Relaxed structures from a DFT study of the aqueous equilibrium [Sr(H2O)9]²⁺ + SO4²⁻ ⇌ [Sr(SO4)(H2O)7] + 2 H2O; ligand, in any protonation state: sulfate

They can include metastable forms and fragments. Learned potentials proposed many of the starting structures.

A dissolved species (10 H, 9 O, 1 S and 1 Sr atoms, singlet), relaxed in B3LYP-D4 in a continuum of water:
21
pbc="F F F"
Sr 0.251 -0.076 0.047
O -2.17 -0.933 0.345
S -2.821 -0.059 -0.69
O -3.847 -0.797 -1.439
O -3.406 1.131 -0.011
O -1.708 0.394 -1.59
O 0.465 -1.631 2.076
O 1.396 1.301 -1.793
O -1.023 1.883 1.219
O 2.417 0.733 1.167
O 1.065 -2.122 -1.274
H 0.904 -3.039 -1.002
H -0.762 2.81 1.116
H 0.983 1.478 -2.652
H 1.28 -1.916 2.517
H 2.979 1.457 0.849
H 1.138 -2.154 -2.241
H -0.205 -2.285 2.328
H 2.663 0.609 2.097
H -1.947 1.825 0.874
H 2.349 1.388 -1.944

A dissolved species (8 H, 8 O, 1 S and 1 Sr atoms, singlet), relaxed in B3LYP-D4 in a continuum of water:
18
pbc="F F F"
Sr 0.234 -0.335 -0.048
O 0.301 1.799 -1.439
S -0.317 2.723 -0.423
O -0.141 2.025 0.897
O 0.343 4.034 -0.426
O -1.77 2.849 -0.714
O -0.068 -1.065 2.349
O -0.041 -2.658 -1.035
O 2.75 -0.476 -0.297
O -2.226 0.096 -0.719
H -0.007 -1.963 2.712
H -0.877 -3.1 -1.255
H 3.334 0.244 -0.582
H -2.989 -0.235 -0.219
H -0.188 -0.482 3.115
H 0.645 -3.335 -1.143
H 3.339 -1.199 -0.03
H -2.323 1.078 -0.743

A dissolved species (12 H, 10 O, 1 S and 1 Sr atoms, singlet), relaxed in B3LYP-D4 in a continuum of water:
24
pbc="F F F"
Sr -0.043 0.359 0.072
O 1.708 -0.889 -1.575
S 2.204 -1.778 -0.479
O 3.541 -2.312 -0.77
O 1.212 -2.889 -0.295
O 2.197 -0.946 0.766
O -2.433 1.215 0.51
O 1.373 2.511 -0.133
O -0.485 -1.718 1.72
O -0.725 1.398 -2.21
O 0.171 1.34 2.461
O -1.21 -1.73 -1.181
H -1.367 -2.119 1.73
H -0.151 0.869 3.244
H -0.649 0.889 -3.033
H -3.175 1.118 -0.107
H 1.676 2.83 -0.997
H -1.307 -1.645 -2.142
H -0.452 -2.344 -1.056
H 0.103 2.281 2.684
H -2.837 1.261 1.39
H -1.522 1.939 -2.324
H 0.079 -2.364 1.245
H 2.093 2.723 0.481

A dissolved species (10 H, 9 O, 1 S and 1 Sr atoms, singlet), relaxed in B3LYP-D4 in a continuum of water:
21
pbc="F F F"
Sr 0.444 0.45 -0.21
O -0.183 -0.888 1.773
S -1.325 -1.843 1.981
O -1.277 -2.398 3.342
O -1.208 -2.932 0.966
O -2.599 -1.096 1.762
O 0.192 1.758 -2.379
O 2.879 -0.09 -0.733
O 1.292 2.254 1.371
O -2.062 0.886 0.027
O -0.046 -1.856 -1.202
H -0.623 2.146 -2.735
H 0.862 1.888 -3.069
H 3.662 0.454 -0.553
H 3.194 -0.817 -1.293
H 1.156 2.279 2.332
H 1.819 3.042 1.165
H -2.405 0.186 0.646
H -2.71 0.957 -0.689
H -0.549 -2.014 -2.015
H -0.514 -2.367 -0.486

A dissolved species (12 H, 10 O, 1 S and 1 Sr atoms, singlet), relaxed in B3LYP-D4 in a continuum of water:
24
pbc="F F F"
Sr -0.171 0.3 0.058
O 1.595 -0.837 -1.63
S 2.147 -1.732 -0.565
O 3.489 -2.221 -0.907
O 1.192 -2.875 -0.379
O 2.153 -0.925 0.695
O -2.547 1.155 0.561
O 1.19 2.488 -0.153
O -0.598 -1.869 1.601
O -0.983 1.324 -2.19
O -0.032 1.185 2.501
O -1.283 -1.779 -1.242
H 0.037 -2.454 1.134
H -0.064 2.133 2.703
H -1.184 2.269 -2.284
H -3.29 1.103 -0.061
H 1.504 2.809 -1.012
H -1.402 -1.655 -2.196
H -0.509 -2.377 -1.158
H 0.627 0.823 3.113
H -2.952 1.14 1.443
H -0.541 1.08 -3.018
H -0.266 -1.814 2.509
H 1.888 2.729 0.476

A dissolved species (12 H, 10 O, 1 S and 1 Sr atoms, singlet), relaxed in B3LYP-D4 in a continuum of water:
24
pbc="F F F"
Sr -0.171 0.302 0.06
O 1.569 -0.83 -1.657
S 2.12 -1.745 -0.608
O 3.453 -2.244 -0.966
O 1.153 -2.88 -0.429
O 2.144 -0.954 0.662
O -2.494 1.197 0.712
O 1.152 2.506 -0.193
O -0.623 -1.882 1.568
O -1.078 1.339 -2.147
O 0.147 1.133 2.506
O -1.316 -1.747 -1.267
H 0.005 -2.469 1.094
H 0.082 2.071 2.745
H -0.763 1.008 -3.003
H -2.879 1.12 1.598
H 1.472 2.81 -1.057
H -1.439 -1.61 -2.218
H -0.547 -2.354 -1.195
H 0.879 0.79 3.042
H -3.251 1.217 0.105
H -1.17 2.297 -2.269
H -0.29 -1.841 2.478
H 1.843 2.765 0.437

A dissolved species (14 H, 11 O, 1 S and 1 Sr atoms, singlet), relaxed in B3LYP-D4 in a continuum of water:
27
pbc="F F F"
Sr 0.366 0.111 -0.293
O -1.177 -1.462 1.138
S -2.318 -1.127 2.054
O -3.355 -0.399 1.263
O -1.798 -0.234 3.131
O -2.884 -2.357 2.63
O 0.493 2.613 -1.065
O 1.772 -2.006 0.308
O 1.351 -0.067 -2.696
O -0.965 -1.897 -1.521
O -2.055 1.035 -0.6
O 2.823 0.966 0.11
O 0.324 1.066 2.11
H -1.382 -2.04 -0.645
H -0.158 3.011 -1.664
H 1.337 3.029 -1.298
H 1.367 -2.886 0.347
H 2.674 -2.157 -0.013
H 1.507 -0.918 -3.134
H 2.039 0.524 -3.037
H -1.694 -1.684 -2.122
H -2.634 0.571 0.063
H -2.23 1.98 -0.481
H 3.551 0.698 -0.472
H 3.199 0.942 1.004
H -0.457 0.672 2.582
H 0.302 2.015 2.302

A dissolved species (12 H, 10 O, 1 S and 1 Sr atoms, singlet), relaxed in B3LYP-D4 in a continuum of water:
24
pbc="F F F"
Sr -0.271 0.314 -0.284
O 2.034 -0.63 0.077
S 2.594 -1.468 1.187
O 2.396 -0.734 2.473
O 4.026 -1.725 0.958
O 1.835 -2.754 1.232
O -0.666 -2.14 0.463
O -2.795 0.105 0.258
O -0.877 -0.635 -2.604
O 1.293 1.731 -1.79
O 0.29 0.897 2.16
O -1.323 2.673 -0.467
H -1.318 -2.374 1.14
H 0.206 -2.484 0.796
H -3.486 0.716 -0.04
H -3.246 -0.743 0.395
H -0.297 -0.559 -3.378
H -1.354 -1.471 -2.724
H 1.005 2.299 -2.521
H 2.16 1.39 -2.06
H 1.059 0.316 2.41
H -0.337 0.844 2.896
H -0.807 3.486 -0.584
H -2.122 2.947 0.01

A dissolved species (14 H, 11 O, 1 S and 1 Sr atoms, singlet), relaxed in B3LYP-D4 in a continuum of water:
27
pbc="F F F"
Sr 0.375 0.061 -0.342
O -1.17 -1.513 1.087
S -2.311 -1.177 2.003
O -3.349 -0.454 1.21
O -1.792 -0.28 3.077
O -2.874 -2.406 2.584
O 0.536 2.558 -1.116
O 1.761 -2.113 0.105
O 1.356 -0.106 -2.748
O -0.997 -1.907 -1.583
O -2.038 1.018 -0.619
O 2.876 0.779 0.064
O 0.349 0.996 2.069
H -1.403 -2.063 -0.704
H -0.183 3.2 -1.018
H 1.352 3.075 -1.034
H 1.351 -2.867 0.556
H 2.656 -2.054 0.474
H 1.492 -0.959 -3.188
H 2.075 0.461 -3.069
H -1.733 -1.678 -2.17
H -2.621 0.543 0.032
H -2.21 1.961 -0.484
H 3.504 0.872 -0.669
H 3.093 1.505 0.67
H -0.438 0.606 2.537
H 0.339 1.942 2.276

A dissolved species (14 H, 11 O, 1 S and 1 Sr atoms, singlet), relaxed in B3LYP-D4 in a continuum of water:
27
pbc="F F F"
Sr -0.462 0.113 0.079
O 1.599 -1.456 0.26
S 2.872 -1.511 -0.529
O 3.753 -2.567 -0.003
O 2.521 -1.785 -1.955
O 3.542 -0.179 -0.436
O -2.931 0.062 0.985
O 1.605 1.682 -0.26
O 0.044 -1.033 2.436
O 0.213 -0.46 -2.386
O -1.71 1.804 -1.469
O -0.688 2.091 1.795
O -1.545 -2.226 -0.403
H 1.813 2.336 0.424
H -0.562 3.012 1.518
H 0.346 0.248 -3.033
H -1.279 2.195 -2.245
H -3.4 0.879 1.214
H 0.891 -1.368 2.082
H -0.976 -2.929 -0.753
H 1.075 -0.953 -2.35
H 2.4 1.086 -0.311
H -3.596 -0.494 0.551
H 0.276 -0.513 3.22
H -1.425 2.121 2.425
H -2.102 -2.665 0.258
H -2.275 2.508 -1.115

A dissolved species with 12 outer waters (38 H, 23 O, 1 S and 1 Sr atoms, singlet), relaxed in B3LYP-D4 in a continuum of water:
63
pbc="F F F"
Sr 0.204 -0.582 0.371
O -0.474 -1.956 2.53
S -1.863 -1.455 2.763
O -2.266 -0.781 1.476
O -1.855 -0.449 3.849
O -2.77 -2.574 3.061
O 0.974 1.983 -0.345
O 1.648 -2.843 0.413
O 1.552 -0.583 -1.904
O -1.031 -2.566 -0.995
O -1.505 0.613 -1.369
O 2.56 -0.206 1.576
O -0.031 1.179 2.509
H -1.495 -3.188 -0.385
H 0.163 2.532 -0.413
H 1.356 1.989 -1.236
H 2.534 -2.852 0.804
H 1.756 -3.202 -0.49
H 1.616 -1.503 -2.238
H 2.479 -0.278 -1.731
H -1.747 -2.225 -1.574
H -1.704 1.507 -1.016
H -0.969 0.784 -2.159
H 3.33 -0.683 1.232
H 2.829 0.747 1.617
H -0.652 0.746 3.14
H 0.824 1.186 2.969
O 3.994 0.541 -1.408
H 3.975 0.804 -0.475
H 3.852 1.382 -1.909
O -3.151 -1.314 -2.334
H -3.37 -1.232 -3.274
H -2.701 -0.474 -2.076
O 2.884 2.488 1.532
H 3.682 2.858 1.127
H 2.205 2.476 0.815
O -0.82 3.788 2.235
H -0.024 4.341 2.256
H -0.497 2.867 2.397
O 3.339 2.766 -2.865
H 2.556 2.34 -3.296
H 3.941 2.992 -3.591
O 1.219 -3.321 -2.303
H 1.197 -4.017 -2.976
H 0.293 -3.212 -1.97
O 1.19 1.375 -3.831
H 1.18 0.642 -3.169
H 0.357 1.855 -3.709
O -3.626 1.626 1.279
H -3.136 0.782 1.394
H -3.041 2.172 0.723
O -1.608 3.17 -0.247
H -1.882 3.932 -0.779
H -1.355 3.527 0.648
O 1.762 -1.324 4.05
H 0.9 -1.598 3.67
H 2.186 -0.883 3.284
O -2.695 -4.126 0.64
H -2.595 -3.81 1.561
H -3.427 -3.555 0.317
O -4.4 -1.954 0.071
H -3.716 -1.498 0.612
H -4.134 -1.743 -0.849

A dissolved species with 12 outer waters (36 H, 22 O, 1 S and 1 Sr atoms, singlet), relaxed in B3LYP-D4 in a continuum of water:
60
pbc="F F F"
Sr 0.152 0.488 -0.713
O 2.493 -1.089 -0.945
S 2.866 -1 0.5
O 2.189 0.251 1.006
O 4.317 -0.905 0.678
O 2.314 -2.173 1.23
O -0.28 -1.83 0.345
O -2.409 0.333 0.014
O -1.038 -0.838 -2.645
O 1.386 1.298 -2.843
O -0.147 2.31 1.15
O -1.091 2.527 -1.832
H -1.066 -2.192 0.81
H 0.518 -2.177 0.795
H -2.942 1.116 -0.249
H -2.818 -0.442 -0.425
H -1.202 -0.392 -3.49
H -1.91 -1.19 -2.35
H 1.175 2.154 -3.245
H 2.373 1.232 -2.836
H -0.24 1.899 2.054
H -0.96 2.82 1.018
H -0.639 3.369 -1.984
H -1.974 2.76 -1.471
O -3.236 -1.992 -1.362
H -4.111 -2.016 -1.778
H -2.848 -2.902 -1.484
O -2.764 -0.183 2.652
H -3.605 0.18 2.969
H -2.689 0.098 1.702
O -0.459 1.031 3.491
H -1.33 0.595 3.322
H -0.597 1.595 4.267
O 3.755 2.407 -0.049
H 3.269 1.661 0.363
H 3.252 3.183 0.269
O -3.612 2.73 -0.693
H -4.386 2.77 -1.276
H -3.805 3.346 0.032
O -1.974 -4.358 -1.622
H -2.392 -4.998 -2.217
H -1.146 -4.075 -2.086
O 1.992 4.03 1.411
H 1.706 4.946 1.542
H 1.166 3.502 1.288
O 0.265 -3.291 -2.803
H 0.4 -3.548 -3.727
H -0.106 -2.379 -2.841
O -2.678 -2.723 1.47
H -3.124 -2.512 0.629
H -2.817 -1.924 2.023
O 4.023 0.841 -2.383
H 3.655 0.056 -1.922
H 4.066 1.519 -1.674
O 2.834 1.89 3.206
H 2.637 1.217 2.521
H 2.631 2.731 2.754
O 4.045 -3.88 2.531
H 3.484 -4.606 2.841
H 3.428 -3.27 2.065
